Relaxed crystal structures

CsLiWS4 (I-4), relaxed in r2SCAN+rVV10:
{"group": "I-4", "cell": {"a": 8.187, "c": 5.849}, "sites": [["W", "2a", 0, 0, 0], ["Li", "2b", 0, 0, 0.5], ["Cs", "2c", 0, 0.5, 0.25], ["S", "8g", 0.1926, 0.1016, 0.2189]]}

Cs2WS4 (Ama2), relaxed in r2SCAN+rVV10:
{"group": "Ama2", "cell": {"a": 10.994, "b": 11.212, "c": 8.187}, "sites": [["Cs", "4a", 0, 0, 0.936], ["Cs", "4b", 0.25, 0.191, 0.5015], ["W", "4b", 0.25, 0.2891, -0.0029], ["S", "8c", 0.0862, 0.3088, 0.8463], ["S", "4b", 0.25, 0.419, 0.1993], ["S", "4b", 0.25, 0.1109, 0.106]]}

Cs2WS4 (Cmc21), relaxed in r2SCAN+rVV10:
{"group": "Cmc2_1", "cell": {"a": 7.172, "b": 13.332, "c": 9.772}, "sites": [["Cs", "4a", 0, -0.0636, 0.43], ["Cs", "4a", 0, 0.3563, 0.7801], ["W", "4a", 0, 0.3227, 0.2308], ["S", "4a", 0, 0.3984, 0.4303], ["S", "4a", 0, 0.1592, 0.2611], ["S", "8b", 0.2496, 0.3657, 0.1165]]}

Rb2WS4 (Ama2), relaxed in r2SCAN+rVV10:
{"group": "Ama2", "cell": {"a": 10.548, "b": 10.846, "c": 7.883}, "sites": [["Rb", "4a", 0, 0, 0.936], ["Rb", "4b", 0.25, 0.1925, 0.5016], ["W", "4b", 0.25, 0.2842, -0.0038], ["S", "8c", 0.0796, 0.3023, 0.8384], ["S", "4b", 0.25, 0.4231, 0.2009], ["S", "4b", 0.25, 0.1016, 0.1148]]}

CsNaWS4 (I-4), relaxed in r2SCAN+rVV10:
{"group": "I-4", "cell": {"a": 8.077, "c": 6.614}, "sites": [["W", "2a", 0, 0, 0], ["Na", "2b", 0, 0, 0.5], ["Cs", "2c", 0, 0.5, 0.25], ["S", "8g", 0.1965, 0.109, 0.1876]]}

CsLiWS4 (I-4), relaxed in r2SCAN+rVV10:
{"group": "I-4", "cell": {"a": 7.046, "c": 8.766}, "sites": [["W", "2a", 0, 0, 0], ["Li", "2c", 0, 0.5, 0.25], ["Cs", "2b", 0, 0, 0.5], ["S", "8g", 0.1485, 0.2044, 0.1464]]}

Cs2WS4 (Pmn21), relaxed in r2SCAN+rVV10:
{"group": "Pmn2_1", "cell": {"a": 7.165, "b": 9.604, "c": 6.874}, "sites": [["Cs", "2a", 0, 0.0085, 0.463], ["Cs", "2a", 0, 0.6277, 0.1483], ["W", "2a", 0, 0.2305, -0.0189], ["S", "2a", 0, 0.0007, -0.0461], ["S", "2a", 0, 0.3264, -0.3086], ["S", "4b", 0.2494, 0.2961, 0.1396]]}

Cs2WS4 (Pm), relaxed in r2SCAN+rVV10:
{"group": "Pm", "cell": {"a": 6.88, "b": 7.168, "c": 9.575, "beta": 95.75}, "sites": [["Cs", "1a", 0.464, 0, 0.0085], ["Cs", "1b", 0.9533, 0.5, -0.0047], ["Cs", "1a", 0.0981, 0, -0.3633], ["Cs", "1b", 0.695, 0.5, 0.3865], ["W", "1a", 0.0133, 0, 0.2311], ["W", "1b", 0.4355, 0.5, -0.2362], ["S", "1a", -0.046, 0, -0.0006], ["S", "1b", 0.4455, 0.5, -0.0044], ["S", "1a", -0.2641, 0, 0.3276], ["S", "1b", 0.1294, 0.5, -0.3272], ["S", "2c", 0.1801, 0.2484, 0.2987], ["S", "2c", 0.5838, 0.2509, -0.3034]]}
